Relaxed surfaces of LiTiAsO5 (Pnma)

Miller indices refer to the conventional cell with roughly a = 7.5 Å, b = 6.6 Å, c = 7.5 Å. A slab's termination, or an adsorbate's site, needn't be the most stable one. Unless it was free, the lattice is the bulk crystal's, which may come from another functional.

A (001) slab (8 As, 8 Li, 40 O and 8 Ti atoms), relaxed in r2SCAN:
64
Lattice="6.5888 0 0 0 7.5057 0 0 0 29.8406" pbc="T T F"
O 0.222 4.636 7.352
O 3.073 4.636 7.352
Ti 4.942 4.984 7.899
As 1.647 4.673 8.288
O 4.942 6.6 8.256
O 1.647 3.266 9.216
O 1.647 6.082 9.232
Li 3.54 0.061 9.357
Li 6.343 0.061 9.357
O 4.942 1.417 9.406
O 4.942 4.202 9.542
As 4.942 2.725 10.407
O 1.647 0.89 10.511
Ti 1.647 2.534 10.996
O 3.605 6.573 11.065
O 6.278 6.573 11.065
Ti 1.647 6.296 11.31
O 3.577 2.816 11.377
O 6.307 2.816 11.377
O 1.647 4.649 11.772
As 4.942 6.557 12.081
O 4.942 0.479 12.97
O 1.647 2.353 13.065
Li 0.022 3.764 13.081
Li 3.272 3.764 13.081
O 4.942 5.177 13.054
O 1.647 7.053 13.076
As 1.647 0.949 14.004
O 4.942 2.89 14.297
Ti 4.942 1.233 14.724
O 0.305 4.691 14.829
O 2.99 4.691 14.829
O 0.305 0.938 15.012
O 2.99 0.938 15.012
Ti 4.942 4.986 15.117
O 4.942 6.643 15.543
As 1.647 4.702 15.837
Li 0.022 0.011 16.76
Li 3.272 0.011 16.76
O 4.942 1.424 16.787
O 1.647 3.301 16.764
O 1.647 6.106 16.776
O 4.942 4.232 16.871
As 4.942 2.804 17.76
O 1.647 0.897 18.069
Ti 1.647 2.543 18.531
O 3.577 6.569 18.463
O 6.307 6.569 18.463
O 3.605 2.82 18.775
O 6.278 2.82 18.775
Ti 1.647 6.287 18.845
O 1.647 4.642 19.329
As 4.942 6.478 19.434
O 4.942 0.449 20.299
O 4.942 5.169 20.434
Li 3.54 3.814 20.484
Li 6.343 3.814 20.484
O 1.647 2.329 20.608
O 1.647 7.018 20.625
As 1.647 0.92 21.552
O 4.942 2.847 21.585
Ti 4.942 1.231 21.942
O 0.222 0.884 22.489
O 3.073 0.884 22.489

A (101) slab (8 As, 8 Li, 40 O and 8 Ti atoms), relaxed in r2SCAN:
64
Lattice="6.5888 0 0 0 10.5824 0 0 0 25.8083" pbc="T T F"
O 5.133 3.548 7.349
Li 6.318 4.819 7.904
Li 0.157 10.534 8.105
O 0.341 1.818 8.24
O 3.028 2.002 8.258
Ti 4.92 2.303 8.438
O 1.527 9.454 8.568
O 1.461 4.286 8.693
As 1.639 2.615 8.937
O 5.049 0.277 9.047
O 6.306 5.987 9.407
O 3.557 5.849 9.504
O 4.872 8.23 9.792
Ti 1.672 5.801 10.029
O 5.04 3.159 10.098
As 4.917 6.59 10.158
As 1.638 9.247 10.19
Ti 4.93 9.969 10.538
O 1.645 2.268 10.592
O 1.689 7.59 10.603
O 2.987 9.968 10.937
O 0.284 9.887 11.007
O 1.628 4.989 11.515
As 4.968 2.648 11.713
O 4.995 6.269 11.818
O 4.944 0.975 11.883
Ti 1.655 2.882 12.39
O 3.6 3.327 12.392
O 6.303 3.318 12.463
O 4.926 9.071 12.603
Li 0.01 5.24 12.876
Li 3.305 5.213 12.932
Li 3.285 10.534 12.897
Li 6.579 10.502 12.911
O 1.632 1.382 13.205
O 3.009 7.135 13.345
O 0.306 7.126 13.416
Ti 4.95 7.572 13.418
O 1.65 9.478 13.926
O 1.7 4.185 13.99
As 1.673 7.805 14.096
O 4.922 5.465 14.294
O 3.578 0.566 14.801
O 6.281 0.486 14.871
O 4.983 2.863 15.205
O 4.939 8.185 15.217
Ti 1.636 0.484 15.27
As 4.932 1.206 15.618
As 1.623 3.864 15.651
O 1.746 7.294 15.71
Ti 4.967 4.652 15.78
O 1.578 2.223 16.016
O 0.263 4.604 16.305
O 3.012 4.466 16.401
O 1.755 10.177 16.761
As 4.933 7.838 16.871
O 4.755 6.167 17.116
O 4.821 0.999 17.24
Ti 1.626 8.15 17.37
O 6.322 8.452 17.55
O 3.636 8.635 17.568
Li 3.451 10.502 17.703
Li 3.024 5.634 17.904
O 1.838 6.905 18.459

A (100) slab (8 As, 8 Li, 40 O and 8 Ti atoms), relaxed in r2SCAN:
64
Lattice="6.5888 0 0 0 7.46 0 0 0 31.7307" pbc="T T F"
O 4.942 5.271 7.357
O 1.647 3.67 7.974
Ti 4.942 5.261 8.95
As 1.647 4.736 9.172
O 0.28 5.754 9.407
O 3.015 5.754 9.407
O 4.942 3.436 9.559
Li 0.011 7.232 10.584
Li 3.284 7.232 10.584
O 1.647 3.837 10.731
As 4.942 2.698 11.045
O 3.554 1.716 11.12
O 6.329 1.716 11.12
O 4.942 6.355 11.107
Ti 1.647 2.222 11.532
O 1.647 0.052 11.658
O 4.942 3.726 12.412
Ti 4.942 5.766 12.721
O 0.301 5.517 13.023
O 2.993 5.517 13.023
As 1.647 6.519 13.031
O 1.647 2.608 13.192
O 4.942 0.072 13.497
Li 0.024 3.734 13.974
Li 3.27 3.734 13.974
O 1.647 7.411 14.453
O 4.942 4.943 14.823
As 4.942 0.975 14.91
O 3.596 1.978 14.932
O 6.287 1.978 14.932
Ti 1.647 1.686 15.255
O 1.647 3.729 15.442
O 4.942 7.459 16.288
Ti 4.942 5.416 16.476
As 1.647 4.705 16.821
O 0.301 5.708 16.798
O 2.993 5.708 16.798
O 1.647 1.213 16.907
O 4.942 3.681 17.278
Li 3.319 0.004 17.757
Li 6.564 0.004 17.757
O 1.647 3.802 18.234
O 4.942 6.338 18.539
O 3.595 1.787 18.708
O 6.288 1.787 18.708
As 4.942 2.789 18.7
Ti 1.647 2.036 19.01
O 1.647 7.456 19.319
O 4.942 3.782 20.073
Ti 4.942 5.952 20.199
O 1.647 2.625 20.623
O 0.26 5.446 20.611
O 3.035 5.446 20.611
As 1.647 6.428 20.686
O 4.942 0.107 21
Li 3.305 3.502 21.147
Li 6.578 3.502 21.147
O 1.647 7.166 22.171
O 3.574 2.024 22.323
O 6.309 2.024 22.323
As 4.942 1.006 22.559
Ti 1.647 1.531 22.781
O 4.942 7.4 23.757
O 1.647 1.541 24.374

A (001) slab (12 As, 12 Li, 60 O and 12 Ti atoms), relaxed in r2SCAN with the first 42 atoms held:
96
Lattice="6.5888 0 0 0 7.5057 0 0 0 37.3006" pbc="T T F"
As 1.647 0.95 14.029
O 4.942 2.886 14.288
Ti 4.942 1.232 14.729
O 0.302 4.698 14.81
O 2.992 4.698 14.81
O 0.302 0.946 15.031
O 2.992 0.946 15.031
Ti 4.942 4.985 15.111
O 4.942 6.639 15.553
As 1.647 4.703 15.811
O 1.647 3.282 16.711
Li 0 0 16.785
Li 3.294 0 16.785
O 4.942 1.417 16.79
O 1.647 6.089 16.78
O 4.942 4.224 16.86
As 4.942 2.803 17.759
O 1.647 0.867 18.018
Ti 1.647 2.521 18.459
O 3.597 6.56 18.54
O 6.286 6.56 18.54
O 3.597 2.807 18.761
O 6.286 2.807 18.761
Ti 1.647 6.274 18.841
O 1.647 4.62 19.283
As 4.942 6.555 19.541
O 4.942 0.471 20.441
O 1.647 2.336 20.52
Li 0 3.753 20.515
Li 3.294 3.753 20.515
O 4.942 5.17 20.51
O 1.647 7.035 20.59
As 1.647 0.95 21.489
O 4.942 2.886 21.748
Ti 4.942 1.232 22.189
O 0.302 4.698 22.27
O 2.992 4.698 22.27
O 0.302 0.946 22.491
O 2.992 0.946 22.491
Ti 4.942 4.985 22.571
O 4.942 6.639 23.013
As 1.647 4.703 23.271
O 0.222 4.631 7.364
O 3.073 4.631 7.364
Ti 4.942 4.98 7.909
As 1.647 4.668 8.301
O 4.942 6.596 8.264
O 1.647 3.261 9.229
O 1.647 6.077 9.245
Li 3.537 0.056 9.364
Li 6.346 0.056 9.364
O 4.942 1.413 9.411
O 4.942 4.2 9.554
As 4.942 2.72 10.413
O 1.647 0.883 10.521
Ti 1.647 2.527 11.008
O 3.604 6.573 11.072
O 6.28 6.573 11.072
Ti 1.647 6.297 11.328
O 3.576 2.808 11.384
O 6.307 2.808 11.384
O 1.647 4.649 11.785
As 4.942 6.556 12.084
O 4.942 0.473 12.979
O 1.647 2.349 13.079
Li 0.018 3.758 13.078
Li 3.277 3.758 13.078
O 4.942 5.173 13.052
O 1.647 7.056 13.096
Li 0.018 0.005 24.223
Li 3.277 0.005 24.223
O 4.942 1.42 24.248
O 1.647 3.303 24.205
O 1.647 6.102 24.222
O 4.942 4.226 24.322
As 4.942 2.803 25.216
O 1.647 0.896 25.516
O 3.576 6.561 25.917
O 6.307 6.561 25.917
Ti 1.647 2.544 25.973
O 3.604 2.82 26.229
O 6.28 2.82 26.229
Ti 1.647 6.28 26.293
O 1.647 4.636 26.779
As 4.942 6.473 26.888
O 4.942 0.448 27.746
Li 3.537 3.809 27.937
Li 6.346 3.809 27.937
O 4.942 5.166 27.89
O 1.647 2.324 28.056
O 1.647 7.013 28.072
As 1.647 0.915 28.999
O 4.942 2.843 29.036
Ti 4.942 1.227 29.392
O 0.222 0.878 29.937
O 3.073 0.878 29.937

A (101) slab (12 As, 12 Li, 60 O and 12 Ti atoms), relaxed in r2SCAN with the first 46 atoms held:
96
Lattice="6.5888 0 0 0 10.5824 0 0 0 31.0994" pbc="T T F"
O 4.942 0.944 11.909
Ti 1.647 2.904 12.314
O 3.597 3.319 12.326
O 6.286 3.319 12.326
O 4.942 9.034 12.641
Li 0 5.227 12.904
Li 3.294 5.227 12.904
Li 0 10.518 12.904
Li 3.294 10.518 12.904
O 1.647 1.419 13.167
O 0.302 7.134 13.482
O 2.992 7.134 13.482
Ti 4.942 7.55 13.494
O 1.647 4.225 13.907
O 1.647 9.509 13.9
As 1.647 7.844 14.189
O 4.942 5.481 14.389
O 3.597 0.502 14.815
O 6.286 0.502 14.815
Ti 1.647 0.511 15.231
O 4.942 2.846 15.165
O 4.942 8.242 15.271
As 4.942 1.204 15.529
As 1.647 3.925 15.571
O 1.647 7.47 15.829
O 1.647 2.283 15.934
Ti 4.942 4.619 15.869
O 0.302 4.628 16.284
O 2.992 4.628 16.284
O 1.647 10.232 16.71
As 4.942 7.869 16.91
O 4.942 0.905 17.193
O 4.942 6.203 17.2
Ti 1.647 8.163 17.605
O 3.597 8.578 17.617
O 6.286 8.578 17.617
O 4.942 3.711 17.932
Li 0 5.194 18.195
Li 3.294 5.194 18.195
Li 0 10.486 18.195
Li 3.294 10.486 18.195
O 1.647 6.678 18.458
O 0.302 1.811 18.773
O 2.992 1.811 18.773
Ti 4.942 2.226 18.785
O 1.647 4.186 19.191
O 5.116 3.538 7.309
Li 6.275 4.805 7.922
Li 0.152 10.504 8.129
O 0.32 1.795 8.189
O 3 1.975 8.16
Ti 4.894 2.261 8.359
O 1.538 9.445 8.583
O 1.447 4.272 8.651
As 1.627 2.595 8.871
O 5.041 0.244 9.064
O 6.293 5.948 9.447
O 3.561 5.829 9.509
O 4.878 8.2 9.819
O 4.977 3.088 10.024
Ti 1.671 5.787 10.003
As 4.908 6.562 10.198
As 1.643 9.229 10.205
O 1.663 2.247 10.525
O 1.689 7.568 10.601
Ti 4.933 9.938 10.556
O 0.287 9.872 11.016
O 2.992 9.939 10.959
O 1.639 4.975 11.485
As 4.943 2.609 11.646
O 4.956 6.247 11.862
O 1.661 9.466 19.237
As 1.648 2.52 19.453
O 4.934 0.155 19.614
O 3.581 5.84 20.084
O 6.287 5.773 20.14
Ti 1.638 5.774 20.544
O 4.984 8.144 20.499
O 4.957 2.883 20.574
As 4.937 6.483 20.894
As 1.613 9.15 20.901
O 1.682 2.041 21.075
Ti 4.965 9.925 21.096
O 1.584 7.513 21.28
O 0.266 9.884 21.59
O 2.998 9.764 21.653
O 1.746 4.886 22.035
As 4.922 2.534 22.229
O 4.742 0.858 22.448
O 4.833 6.267 22.516
Ti 1.6 2.869 22.74
O 6.294 3.155 22.94
O 3.614 3.335 22.91
Li 3.446 5.208 22.97
Li 2.98 0.325 23.177
O 1.821 1.592 23.79

A (001) slab with H added as an adsorbate (4 As, 1 H, 4 Li, 20 O and 4 Ti atoms, net moment 1 μB), relaxed in r2SCAN with the first 11 atoms held:
33
Lattice="6.5888 0 0 0 7.5057 0 0 0 22.3805" pbc="T T F"
O 0.217 4.604 6.131
O 3.071 4.606 6.126
Ti 4.938 4.977 6.661
O 4.939 6.604 6.974
As 1.646 4.664 7.067
O 1.647 3.283 8.031
O 1.646 6.103 7.964
Li 3.541 0.085 8.054
Li 6.345 0.085 8.058
O 4.942 1.445 8.151
O 4.931 4.227 8.325
As 4.936 2.739 9.168
O 1.635 0.935 9.374
O 3.592 6.698 9.773
O 6.294 6.685 9.782
Ti 1.639 2.573 9.88
Ti 1.65 6.329 9.99
O 3.58 2.816 10.154
O 6.289 2.839 10.155
O 1.665 4.695 10.505
As 4.939 6.585 10.783
O 4.926 5.212 11.685
O 4.951 0.445 11.798
Li 6.286 3.837 11.808
Li 3.537 3.866 11.779
O 1.672 6.916 11.875
O 1.626 2.432 11.994
H 1.692 6.187 12.504
O 4.894 3.026 12.857
As 1.613 1.147 13.158
Ti 4.91 1.448 13.371
O 0.107 1.295 14.085
O 3.122 1.254 14.074

A (001) slab with H added as an adsorbate (4 As, 1 H, 4 Li, 20 O and 4 Ti atoms, net moment 1 μB), relaxed in r2SCAN with the first 11 atoms held:
33
Lattice="6.5888 0 0 0 7.5057 0 0 0 22.3805" pbc="T T F"
O 0.217 4.604 6.131
O 3.071 4.606 6.126
Ti 4.938 4.977 6.661
O 4.939 6.604 6.974
As 1.646 4.664 7.067
O 1.647 3.283 8.031
O 1.646 6.103 7.964
Li 3.541 0.085 8.054
Li 6.345 0.085 8.058
O 4.942 1.445 8.151
O 4.931 4.227 8.325
As 4.929 2.735 9.174
O 1.52 0.953 9.356
O 6.223 6.509 9.682
Ti 1.619 2.597 9.845
O 3.524 6.857 9.893
Ti 1.611 6.332 10.008
O 3.569 2.741 10.156
O 6.271 2.855 10.181
O 1.715 4.694 10.55
As 4.918 6.467 10.741
O 4.821 5.081 11.618
O 5.329 0.232 11.832
Li 3.435 3.775 11.827
Li 6.2 3.777 11.88
H 0.249 7.322 11.912
O 1.674 2.428 11.993
O 1.254 7.171 11.957
As 1.639 1.075 13.012
O 4.844 2.885 12.96
Ti 4.969 1.281 13.402
O 3.098 0.778 13.808
O 0.277 1.111 14.019
